Relaxed structures from a DFT study of GaMe3 adsorbed on bare Rh(111)

They can include metastable forms and reference structures, such as a clean host or a free molecule. Learned potentials proposed many of the starting structures, and made any amorphous part.

A slab (C3GaH9Rh64), relaxed in r2SCAN+rVV10 with the first 32 atoms held:
77
Lattice="10.7142 0 0 -5.3571 9.2788 0 0 0 27" pbc="T T F"
Rh 0 1.546 5
Rh 2.679 1.546 5
Rh 5.357 1.546 5
Rh 8.036 1.546 5
Rh -1.339 3.866 5
Rh 1.339 3.866 5
Rh 4.018 3.866 5
Rh 6.696 3.866 5
Rh -2.679 6.186 5
Rh 0 6.186 5
Rh 2.679 6.186 5
Rh 5.357 6.186 5
Rh -4.018 8.506 5
Rh -1.339 8.506 5
Rh 1.339 8.506 5
Rh 4.018 8.506 5
Rh 1.339 0.773 7.187
Rh 4.018 0.773 7.187
Rh 6.696 0.773 7.187
Rh 9.375 0.773 7.187
Rh 0 3.093 7.187
Rh 2.679 3.093 7.187
Rh 5.357 3.093 7.187
Rh 8.036 3.093 7.187
Rh -1.339 5.413 7.187
Rh 1.339 5.413 7.187
Rh 4.018 5.413 7.187
Rh 6.696 5.413 7.187
Rh -2.679 7.732 7.187
Rh 0 7.732 7.187
Rh 2.679 7.732 7.187
Rh 5.357 7.732 7.187
Rh 1.33 2.333 9.332
Rh 4.013 2.323 9.327
Rh 6.7 2.332 9.335
Rh 9.372 2.32 9.322
Rh 2.666 4.645 9.331
Rh 5.365 4.643 9.33
Rh -4.017 6.957 9.336
Rh 1.329 6.958 9.338
Rh 4.014 6.962 9.335
Rh -2.675 9.27 9.334
Rh -0.007 9.274 9.336
Rh 0.008 0.001 9.36
Rh 8.023 0.001 9.36
Rh -2.674 4.664 9.359
Rh -0.009 4.665 9.359
Rh -1.343 6.948 9.368
Rh -0.009 1.561 11.482
Rh 2.669 1.58 11.477
Rh 5.348 1.583 11.483
Rh 8.029 1.559 11.486
Rh -1.341 3.845 11.481
Rh 1.343 3.874 11.504
Rh 4.012 3.866 11.482
Rh 6.683 3.873 11.498
Rh 2.703 6.164 11.475
Rh 5.319 6.17 11.473
Rh -4.05 8.523 11.546
Rh 1.351 8.515 11.538
Rh 4.008 8.521 11.485
Rh -1.353 8.572 11.458
Rh -2.733 6.245 11.703
Rh 0.036 6.239 11.688
C -3.365 7.347 13.396
C 0.647 7.355 13.384
H -4.014 8.315 13.368
H 1.298 8.321 13.361
Ga -1.354 5.114 13.477
H 1.285 6.696 13.982
H 6.705 6.691 13.99
H -2.517 7.684 13.999
H -0.207 7.69 13.978
C -1.342 5.146 15.423
H -2.212 4.603 15.796
H -0.439 4.656 15.788
H -1.369 6.168 15.802

A slab (C3GaH9Rh64), relaxed in r2SCAN+rVV10 with the first 32 atoms held:
77
Lattice="10.7142 0 0 -5.3571 9.2788 0 0 0 27" pbc="T T F"
Rh 0 1.546 5
Rh 2.679 1.546 5
Rh 5.357 1.546 5
Rh 8.036 1.546 5
Rh -1.339 3.866 5
Rh 1.339 3.866 5
Rh 4.018 3.866 5
Rh 6.696 3.866 5
Rh -2.679 6.186 5
Rh 0 6.186 5
Rh 2.679 6.186 5
Rh 5.357 6.186 5
Rh -4.018 8.506 5
Rh -1.339 8.506 5
Rh 1.339 8.506 5
Rh 4.018 8.506 5
Rh 1.339 0.773 7.187
Rh 4.018 0.773 7.187
Rh 6.696 0.773 7.187
Rh 9.375 0.773 7.187
Rh 0 3.093 7.187
Rh 2.679 3.093 7.187
Rh 5.357 3.093 7.187
Rh 8.036 3.093 7.187
Rh -1.339 5.413 7.187
Rh 1.339 5.413 7.187
Rh 4.018 5.413 7.187
Rh 6.696 5.413 7.187
Rh -2.679 7.732 7.187
Rh 0 7.732 7.187
Rh 2.679 7.732 7.187
Rh 5.357 7.732 7.187
Rh 10.711 0.004 9.32
Rh 1.337 2.327 9.336
Rh 6.689 2.313 9.341
Rh 9.365 2.323 9.337
Rh -2.682 4.643 9.325
Rh 2.675 4.639 9.322
Rh 5.35 4.647 9.337
Rh 0.003 4.663 9.349
Rh -1.326 6.958 9.347
Rh 3.997 6.969 9.341
Rh 6.69 6.961 9.338
Rh -2.676 9.274 9.34
Rh 0 9.268 9.339
Rh 4.026 2.314 9.363
Rh 1.334 6.969 9.374
Rh 2.66 9.264 9.354
Rh -0.005 1.551 11.483
Rh 2.647 1.553 11.49
Rh 8.063 1.578 11.478
Rh -1.351 3.866 11.48
Rh 1.34 3.862 11.486
Rh 4.012 3.875 11.485
Rh 6.689 3.883 11.479
Rh -2.71 6.194 11.479
Rh 2.658 6.156 11.504
Rh 5.346 6.188 11.508
Rh -4.039 8.515 11.485
Rh -1.391 8.495 11.48
Rh 4.045 8.536 11.519
Rh 5.327 1.554 11.55
Rh -0.035 6.169 11.625
Rh 1.3 8.552 11.693
C 6.029 0.385 13.387
H 5.378 1.351 13.373
Ga 2.897 7.582 13.446
C -0.316 5.883 13.664
H -1.108 5.157 13.874
H 6.883 0.717 13.984
H 0.036 8.997 13.977
H 0.622 5.516 14.087
H -0.59 6.842 14.111
C 2.861 7.599 15.392
H 1.843 7.424 15.743
H 3.512 6.813 15.775
H 3.211 8.564 15.76

A slab (C3GaH9Rh64), relaxed in r2SCAN+rVV10 with the first 32 atoms held:
77
Lattice="10.7142 0 0 -5.3571 9.2788 0 0 0 27" pbc="T T F"
Rh 0 1.546 5
Rh 2.679 1.546 5
Rh 5.357 1.546 5
Rh 8.036 1.546 5
Rh -1.339 3.866 5
Rh 1.339 3.866 5
Rh 4.018 3.866 5
Rh 6.696 3.866 5
Rh -2.679 6.186 5
Rh 0 6.186 5
Rh 2.679 6.186 5
Rh 5.357 6.186 5
Rh -4.018 8.506 5
Rh -1.339 8.506 5
Rh 1.339 8.506 5
Rh 4.018 8.506 5
Rh 1.339 0.773 7.187
Rh 4.018 0.773 7.187
Rh 6.696 0.773 7.187
Rh 9.375 0.773 7.187
Rh 0 3.093 7.187
Rh 2.679 3.093 7.187
Rh 5.357 3.093 7.187
Rh 8.036 3.093 7.187
Rh -1.339 5.413 7.187
Rh 1.339 5.413 7.187
Rh 4.018 5.413 7.187
Rh 6.696 5.413 7.187
Rh -2.679 7.732 7.187
Rh 0 7.732 7.187
Rh 2.679 7.732 7.187
Rh 5.357 7.732 7.187
Rh 1.336 2.333 9.335
Rh 6.69 2.318 9.332
Rh 9.364 2.326 9.331
Rh -2.68 4.645 9.332
Rh 2.67 4.641 9.328
Rh 5.355 4.641 9.331
Rh 0.004 4.666 9.349
Rh -1.329 6.966 9.34
Rh 4.012 6.965 9.329
Rh -2.676 9.277 9.33
Rh -0.001 9.266 9.34
Rh 2.657 9.262 9.348
Rh 5.344 9.274 9.335
Rh 4.026 2.315 9.364
Rh -4.01 6.954 9.364
Rh 1.332 6.963 9.379
Rh -0.007 1.551 11.479
Rh 2.642 1.566 11.487
Rh 5.329 1.563 11.547
Rh 8.066 1.563 11.467
Rh -1.339 3.831 11.467
Rh 1.335 3.862 11.499
Rh 4.009 3.874 11.489
Rh 6.685 3.873 11.473
Rh -2.707 6.201 11.547
Rh 2.712 6.166 11.485
Rh 5.346 6.189 11.489
Rh -4.053 8.527 11.487
Rh -1.403 8.542 11.469
Rh 4.019 8.511 11.499
Rh -0.077 6.178 11.681
Rh 1.307 8.575 11.681
C 6.055 0.403 13.387
H 5.553 1.453 13.368
H -2.5 6.063 13.368
C -1.339 6.148 13.388
Ga 1.588 6.814 13.461
H 6.95 0.62 13.978
H -1.082 5.261 13.976
H -1.202 7.05 13.992
H -0.018 9.113 13.987
C 1.546 6.832 15.408
H 1.504 5.807 15.777
H 2.453 7.306 15.783
H 0.679 7.38 15.778

A slab (C3GaH9Rh64), relaxed in r2SCAN+rVV10 with the first 32 atoms held:
77
Lattice="10.7142 0 0 -5.3571 9.2788 0 0 0 27" pbc="T T F"
Rh 0 1.546 5
Rh 2.679 1.546 5
Rh 5.357 1.546 5
Rh 8.036 1.546 5
Rh -1.339 3.866 5
Rh 1.339 3.866 5
Rh 4.018 3.866 5
Rh 6.696 3.866 5
Rh -2.679 6.186 5
Rh 0 6.186 5
Rh 2.679 6.186 5
Rh 5.357 6.186 5
Rh -4.018 8.506 5
Rh -1.339 8.506 5
Rh 1.339 8.506 5
Rh 4.018 8.506 5
Rh 1.339 0.773 7.187
Rh 4.018 0.773 7.187
Rh 6.696 0.773 7.187
Rh 9.375 0.773 7.187
Rh 0 3.093 7.187
Rh 2.679 3.093 7.187
Rh 5.357 3.093 7.187
Rh 8.036 3.093 7.187
Rh -1.339 5.413 7.187
Rh 1.339 5.413 7.187
Rh 4.018 5.413 7.187
Rh 6.696 5.413 7.187
Rh -2.679 7.732 7.187
Rh 0 7.732 7.187
Rh 2.679 7.732 7.187
Rh 5.357 7.732 7.187
Rh -1.336 2.332 9.335
Rh 1.337 2.32 9.322
Rh 4.008 2.333 9.333
Rh 6.691 2.323 9.327
Rh -2.671 4.643 9.33
Rh 5.344 4.645 9.331
Rh -1.338 6.957 9.336
Rh 4.007 6.958 9.339
Rh 6.693 6.962 9.335
Rh 0.003 9.27 9.334
Rh 2.672 9.274 9.336
Rh 2.686 0.001 9.36
Rh 10.702 0 9.36
Rh 0.004 4.664 9.359
Rh 2.67 4.665 9.359
Rh 1.335 6.948 9.369
Rh -0.007 1.559 11.486
Rh 2.67 1.561 11.482
Rh 5.347 1.58 11.477
Rh 8.026 1.583 11.483
Rh 1.336 3.844 11.479
Rh -1.353 3.873 11.498
Rh 4.022 3.874 11.504
Rh 6.691 3.866 11.483
Rh -2.717 6.17 11.473
Rh 5.381 6.164 11.476
Rh -4.028 8.521 11.485
Rh -1.37 8.523 11.547
Rh 4.029 8.515 11.539
Rh 1.325 8.572 11.458
Rh -0.055 6.244 11.703
Rh 2.713 6.239 11.689
C -0.694 7.345 13.397
C 3.32 7.359 13.386
H -1.333 8.318 13.371
H 3.977 8.32 13.363
Ga 1.324 5.109 13.477
H -1.346 6.689 13.984
H 3.952 6.699 13.989
H 0.156 7.669 14.004
H 2.463 7.7 13.974
C 1.323 5.148 15.422
H 2.163 4.563 15.798
H 0.394 4.711 15.792
H 1.407 6.171 15.793

A slab (C3GaH9Rh64), relaxed in r2SCAN+rVV10 with the first 32 atoms held:
77
Lattice="10.7142 0 0 -5.3571 9.2788 0 0 0 27" pbc="T T F"
Rh 0 1.546 5
Rh 2.679 1.546 5
Rh 5.357 1.546 5
Rh 8.036 1.546 5
Rh -1.339 3.866 5
Rh 1.339 3.866 5
Rh 4.018 3.866 5
Rh 6.696 3.866 5
Rh -2.679 6.186 5
Rh 0 6.186 5
Rh 2.679 6.186 5
Rh 5.357 6.186 5
Rh -4.018 8.506 5
Rh -1.339 8.506 5
Rh 1.339 8.506 5
Rh 4.018 8.506 5
Rh 1.339 0.773 7.187
Rh 4.018 0.773 7.187
Rh 6.696 0.773 7.187
Rh 9.375 0.773 7.187
Rh 0 3.093 7.187
Rh 2.679 3.093 7.187
Rh 5.357 3.093 7.187
Rh 8.036 3.093 7.187
Rh -1.339 5.413 7.187
Rh 1.339 5.413 7.187
Rh 4.018 5.413 7.187
Rh 6.696 5.413 7.187
Rh -2.679 7.732 7.187
Rh 0 7.732 7.187
Rh 2.679 7.732 7.187
Rh 5.357 7.732 7.187
Rh -0.004 0.015 9.334
Rh 2.684 0.004 9.33
Rh -1.338 2.324 9.328
Rh 1.328 2.347 9.348
Rh 4.012 2.326 9.331
Rh 6.69 2.32 9.332
Rh -2.678 4.648 9.331
Rh 2.66 4.646 9.34
Rh -1.323 6.944 9.347
Rh 1.335 6.947 9.341
Rh -4.011 6.956 9.335
Rh 4.009 6.958 9.334
Rh -0.001 9.277 9.333
Rh 0.002 4.646 9.381
Rh 5.342 4.633 9.362
Rh 2.663 9.276 9.365
Rh -0.012 1.546 11.492
Rh 2.664 1.514 11.465
Rh 5.356 1.554 11.476
Rh 8.027 1.555 11.49
Rh -1.386 3.852 11.485
Rh 4.034 3.881 11.55
Rh 6.693 3.866 11.485
Rh -2.7 6.196 11.499
Rh 2.72 6.216 11.468
Rh 5.372 6.203 11.485
Rh -4.028 8.514 11.484
Rh -1.393 8.528 11.469
Rh 1.354 8.518 11.54
Rh 4.041 8.521 11.489
Rh 1.405 3.855 11.694
Rh 0.013 6.264 11.674
H 3.825 3.747 13.37
C 2.665 3.839 13.396
C 0.582 7.381 13.387
H 1.104 8.42 13.361
Ga -0.26 4.511 13.46
H 2.406 2.959 13.994
H 2.536 4.747 13.992
H 1.279 6.81 14.008
H -0.32 7.617 13.96
C -0.24 4.548 15.407
H -0.363 3.533 15.788
H 0.699 4.957 15.782
H -1.066 5.163 15.766

A slab (C3GaH9Rh64), relaxed in r2SCAN+rVV10 with the first 32 atoms held:
77
Lattice="10.7142 0 0 -5.3571 9.2788 0 0 0 27" pbc="T T F"
Rh 0 1.546 5
Rh 2.679 1.546 5
Rh 5.357 1.546 5
Rh 8.036 1.546 5
Rh -1.339 3.866 5
Rh 1.339 3.866 5
Rh 4.018 3.866 5
Rh 6.696 3.866 5
Rh -2.679 6.186 5
Rh 0 6.186 5
Rh 2.679 6.186 5
Rh 5.357 6.186 5
Rh -4.018 8.506 5
Rh -1.339 8.506 5
Rh 1.339 8.506 5
Rh 4.018 8.506 5
Rh 1.339 0.773 7.187
Rh 4.018 0.773 7.187
Rh 6.696 0.773 7.187
Rh 9.375 0.773 7.187
Rh 0 3.093 7.187
Rh 2.679 3.093 7.187
Rh 5.357 3.093 7.187
Rh 8.036 3.093 7.187
Rh -1.339 5.413 7.187
Rh 1.339 5.413 7.187
Rh 4.018 5.413 7.187
Rh 6.696 5.413 7.187
Rh -2.679 7.732 7.187
Rh 0 7.732 7.187
Rh 2.679 7.732 7.187
Rh 5.357 7.732 7.187
Rh 1.335 2.328 9.334
Rh 6.693 2.325 9.332
Rh -2.678 4.641 9.332
Rh 0.008 4.649 9.341
Rh 5.349 4.641 9.331
Rh 2.664 4.652 9.34
Rh -1.318 6.953 9.347
Rh 3.988 6.955 9.348
Rh 6.695 6.952 9.33
Rh -2.673 9.274 9.335
Rh -0.007 9.274 9.331
Rh 2.676 9.275 9.328
Rh 5.342 9.275 9.334
Rh -1.345 2.335 9.365
Rh 4.016 2.336 9.362
Rh 1.334 6.954 9.381
Rh -0.002 1.519 11.488
Rh 2.671 1.525 11.484
Rh 5.355 1.549 11.485
Rh 8.024 1.549 11.49
Rh -1.343 3.847 11.54
Rh 1.334 3.815 11.468
Rh 4.014 3.845 11.549
Rh 6.69 3.864 11.476
Rh -2.724 6.221 11.469
Rh 5.378 6.215 11.465
Rh -4.03 8.51 11.484
Rh -1.359 8.518 11.499
Rh 4.012 8.516 11.492
Rh 1.329 8.553 11.485
Rh -0.06 6.135 11.675
Rh 2.722 6.134 11.693
H -1.384 4.113 13.361
H 4.024 4.092 13.37
C -0.741 5.082 13.387
C 3.367 5.053 13.396
Ga 1.324 7.248 13.46
H 2.516 4.713 13.993
H 0.102 4.759 14.005
H -1.393 5.745 13.963
H 4.001 5.716 13.992
C 1.318 7.213 15.407
H 1.339 6.189 15.782
H 0.419 7.708 15.775
H 2.192 7.747 15.78

A slab (C3GaH9Rh64), relaxed in r2SCAN+rVV10 with the first 32 atoms held:
77
Lattice="10.7142 0 0 -5.3571 9.2788 0 0 0 27" pbc="T T F"
Rh 0 1.546 5
Rh 2.679 1.546 5
Rh 5.357 1.546 5
Rh 8.036 1.546 5
Rh -1.339 3.866 5
Rh 1.339 3.866 5
Rh 4.018 3.866 5
Rh 6.696 3.866 5
Rh -2.679 6.186 5
Rh 0 6.186 5
Rh 2.679 6.186 5
Rh 5.357 6.186 5
Rh -4.018 8.506 5
Rh -1.339 8.506 5
Rh 1.339 8.506 5
Rh 4.018 8.506 5
Rh 1.339 0.773 7.187
Rh 4.018 0.773 7.187
Rh 6.696 0.773 7.187
Rh 9.375 0.773 7.187
Rh 0 3.093 7.187
Rh 2.679 3.093 7.187
Rh 5.357 3.093 7.187
Rh 8.036 3.093 7.187
Rh -1.339 5.413 7.187
Rh 1.339 5.413 7.187
Rh 4.018 5.413 7.187
Rh 6.696 5.413 7.187
Rh -2.679 7.732 7.187
Rh 0 7.732 7.187
Rh 2.679 7.732 7.187
Rh 5.357 7.732 7.187
Rh -1.335 2.315 9.334
Rh 1.338 2.317 9.33
Rh 6.691 2.332 9.335
Rh -0.003 4.645 9.33
Rh 5.356 4.648 9.334
Rh 8.024 4.648 9.327
Rh -1.346 6.968 9.319
Rh 1.34 6.965 9.336
Rh 4.02 6.97 9.329
Rh -2.686 9.268 9.348
Rh 2.68 9.277 9.34
Rh 4 2.315 9.368
Rh 2.678 4.652 9.356
Rh -4.022 6.969 9.37
Rh 0 9.274 9.354
Rh 5.363 9.262 9.372
Rh -0.05 1.576 11.473
Rh 2.69 1.553 11.543
Rh 5.368 1.56 11.488
Rh 8.022 1.595 11.484
Rh -1.349 3.873 11.485
Rh 1.324 3.883 11.479
Rh 4.012 3.87 11.493
Rh 6.688 3.871 11.496
Rh -2.627 6.169 11.512
Rh -0.027 6.17 11.482
Rh 2.672 6.171 11.529
Rh 5.328 6.173 11.502
Rh -1.301 8.49 11.483
Rh 1.32 8.523 11.539
Rh 4.004 8.53 11.533
Rh -3.995 8.561 11.677
C 2.625 7.754 13.156
C 1.88 0.427 13.383
H 2.424 1.454 13.364
Ga 6.693 6.681 13.429
H 2.649 6.712 13.559
H 1.737 8.245 13.614
H 3.518 8.273 13.579
H 0.962 0.679 13.925
H -2.808 9.129 14.027
C 6.687 6.719 15.378
H 6.007 7.493 15.735
H 6.358 5.75 15.756
H -3.023 6.923 15.751

A slab (C3GaH9Rh64), relaxed in r2SCAN+rVV10 with the first 32 atoms held:
77
Lattice="10.7142 0 0 -5.3571 9.2788 0 0 0 27" pbc="T T F"
Rh 0 1.546 5
Rh 2.679 1.546 5
Rh 5.357 1.546 5
Rh 8.036 1.546 5
Rh -1.339 3.866 5
Rh 1.339 3.866 5
Rh 4.018 3.866 5
Rh 6.696 3.866 5
Rh -2.679 6.186 5
Rh 0 6.186 5
Rh 2.679 6.186 5
Rh 5.357 6.186 5
Rh -4.018 8.506 5
Rh -1.339 8.506 5
Rh 1.339 8.506 5
Rh 4.018 8.506 5
Rh 1.339 0.773 7.187
Rh 4.018 0.773 7.187
Rh 6.696 0.773 7.187
Rh 9.375 0.773 7.187
Rh 0 3.093 7.187
Rh 2.679 3.093 7.187
Rh 5.357 3.093 7.187
Rh 8.036 3.093 7.187
Rh -1.339 5.413 7.187
Rh 1.339 5.413 7.187
Rh 4.018 5.413 7.187
Rh 6.696 5.413 7.187
Rh -2.679 7.732 7.187
Rh 0 7.732 7.187
Rh 2.679 7.732 7.187
Rh 5.357 7.732 7.187
Rh -1.338 2.329 9.337
Rh 4.014 2.318 9.329
Rh -2.672 4.638 9.326
Rh 2.674 4.644 9.329
Rh 5.352 4.638 9.329
Rh -4.018 6.965 9.327
Rh 1.322 6.965 9.341
Rh -5.353 9.272 9.334
Rh -2.671 9.271 9.342
Rh -0.005 9.272 9.338
Rh 2.668 9.275 9.336
Rh 1.349 2.321 9.351
Rh 6.687 2.316 9.353
Rh -0.005 4.658 9.351
Rh -1.334 6.97 9.392
Rh 4.002 6.951 9.362
Rh -0.01 1.546 11.488
Rh 2.652 1.557 11.534
Rh 5.371 1.566 11.524
Rh 8.044 1.554 11.488
Rh 1.332 3.825 11.47
Rh -1.35 3.855 11.498
Rh 4.024 3.892 11.47
Rh 6.689 3.862 11.488
Rh -2.742 6.151 11.48
Rh 2.696 6.201 11.548
Rh 5.351 6.184 11.483
Rh -4.058 8.497 11.491
Rh 1.363 8.537 11.478
Rh 4.021 8.524 11.484
Rh -1.343 8.514 11.617
Rh 0.076 6.165 11.689
C 4.009 0.951 13.182
C 1.339 6.12 13.396
H 2.502 6.069 13.366
H 4.901 1.523 13.543
Ga -1.572 6.677 13.452
H 3.12 1.507 13.571
H -1.333 9.267 13.723
H 1.108 5.224 13.981
H 1.187 7.016 14.005
C -1.534 6.846 15.395
H -2.487 7.248 15.741
H -0.728 7.51 15.711
H -1.38 5.865 15.846

A slab (C3GaH9Rh64), relaxed in rev-vdW-DF2 with the first 32 atoms held:
77
Lattice="10.7806 0 0 -5.3903 9.3363 0 0 0 27.1674" pbc="T T F"
Rh 0 1.556 5.031
Rh 2.696 1.556 5.031
Rh 5.39 1.556 5.031
Rh 8.086 1.556 5.031
Rh -1.347 3.89 5.031
Rh 1.347 3.89 5.031
Rh 4.043 3.89 5.031
Rh 6.737 3.89 5.031
Rh -2.696 6.224 5.031
Rh 0 6.224 5.031
Rh 2.696 6.224 5.031
Rh 5.39 6.224 5.031
Rh -4.043 8.559 5.031
Rh -1.347 8.559 5.031
Rh 1.347 8.559 5.031
Rh 4.043 8.559 5.031
Rh 1.347 0.778 7.232
Rh 4.043 0.778 7.232
Rh 6.737 0.778 7.232
Rh 9.433 0.778 7.232
Rh 0 3.112 7.232
Rh 2.696 3.112 7.232
Rh 5.39 3.112 7.232
Rh 8.086 3.112 7.232
Rh -1.347 5.447 7.232
Rh 1.347 5.447 7.232
Rh 4.043 5.447 7.232
Rh 6.738 5.447 7.232
Rh -2.696 7.78 7.232
Rh 0 7.78 7.232
Rh 2.696 7.78 7.232
Rh 5.39 7.78 7.232
Rh 8.086 0 9.4
Rh -1.345 2.331 9.392
Rh 1.345 2.333 9.392
Rh 4.025 2.33 9.424
Rh 6.731 2.346 9.394
Rh -0.004 4.673 9.39
Rh 2.693 4.681 9.414
Rh 5.387 4.676 9.394
Rh 8.073 4.677 9.388
Rh -4.047 7.013 9.428
Rh -1.354 7.011 9.38
Rh 1.347 7.008 9.396
Rh 4.043 7.013 9.391
Rh -2.703 9.327 9.41
Rh 0.001 9.333 9.411
Rh 5.395 9.32 9.431
Rh -0.049 1.586 11.543
Rh 2.704 1.563 11.611
Rh 5.401 1.569 11.56
Rh 8.072 1.603 11.556
Rh -1.357 3.897 11.557
Rh 1.332 3.906 11.552
Rh 4.037 3.894 11.564
Rh 6.729 3.895 11.569
Rh -2.645 6.208 11.582
Rh -0.026 6.209 11.554
Rh 2.688 6.211 11.599
Rh 5.361 6.212 11.569
Rh -1.31 8.543 11.553
Rh 1.329 8.575 11.608
Rh 4.029 8.582 11.604
Rh -4.021 8.613 11.747
C 2.641 7.801 13.236
C 1.919 0.423 13.466
H 2.45 1.461 13.459
Ga 6.73 6.696 13.526
H 2.662 6.754 13.646
H 1.746 8.297 13.696
H 3.537 8.325 13.664
H 0.992 0.651 14.017
H -2.786 9.168 14.092
C 6.721 6.736 15.495
H 6.015 7.5 15.846
H 6.412 5.751 15.869
H -3.053 6.966 15.868

A slab (C3GaH9Rh64), relaxed in vdW-DF2 with the first 32 atoms held:
77
Lattice="11.1738 0 0 -5.5869 9.6768 0 0 0 28.1583" pbc="T T F"
Rh 0 1.612 5.215
Rh 2.794 1.612 5.215
Rh 5.587 1.612 5.215
Rh 8.381 1.612 5.215
Rh -1.396 4.032 5.215
Rh 1.396 4.032 5.215
Rh 4.19 4.032 5.215
Rh 6.983 4.032 5.215
Rh -2.794 6.451 5.215
Rh 0 6.451 5.215
Rh 2.794 6.451 5.215
Rh 5.587 6.451 5.215
Rh -4.19 8.871 5.215
Rh -1.396 8.871 5.215
Rh 1.396 8.871 5.215
Rh 4.19 8.871 5.215
Rh 1.396 0.806 7.495
Rh 4.19 0.806 7.495
Rh 6.983 0.806 7.495
Rh 9.777 0.806 7.495
Rh 0 3.226 7.495
Rh 2.794 3.226 7.495
Rh 5.587 3.226 7.495
Rh 8.381 3.226 7.495
Rh -1.396 5.645 7.495
Rh 1.396 5.645 7.495
Rh 4.19 5.645 7.495
Rh 6.983 5.645 7.495
Rh -2.794 8.064 7.495
Rh 0 8.064 7.495
Rh 2.794 8.064 7.495
Rh 5.587 8.064 7.495
Rh 1.393 2.416 9.723
Rh 4.19 2.413 9.741
Rh 6.98 2.412 9.715
Rh 9.768 2.412 9.739
Rh -0.008 4.85 9.737
Rh 2.792 4.85 9.736
Rh 5.591 4.854 9.749
Rh 8.365 4.854 9.746
Rh -1.399 7.268 9.719
Rh 4.186 7.268 9.716
Rh -4.194 7.273 9.767
Rh 1.393 7.28 9.755
Rh -2.808 9.666 9.755
Rh 0.003 9.671 9.757
Rh 2.781 9.67 9.758
Rh 5.591 9.665 9.752
Rh -0.01 1.629 11.968
Rh 2.782 1.629 11.966
Rh 5.578 1.622 11.975
Rh 8.367 1.621 11.973
Rh -1.392 4.031 11.997
Rh 1.392 4.04 11.974
Rh 4.168 4.032 11.999
Rh 6.981 3.989 12.015
Rh 2.789 6.446 11.974
Rh -2.771 6.476 12.031
Rh -0.013 6.452 11.972
Rh 5.548 6.485 12.031
Rh -1.41 8.867 11.976
Rh 4.189 8.872 11.975
Rh 1.388 8.876 12.209
Rh -4.202 8.919 12.269
Ga 6.967 5.563 13.986
C 1.385 8.876 14.337
C -4.214 9.182 14.382
H 1.355 0.57 14.615
H 6.922 0.233 14.677
H 0.513 8.315 14.676
H 2.305 8.4 14.678
H -3.307 8.724 14.778
H 6.068 8.695 14.778
C 6.952 5.599 15.998
H 5.973 5.271 16.346
H 7.148 6.615 16.338
H 7.723 4.922 16.366
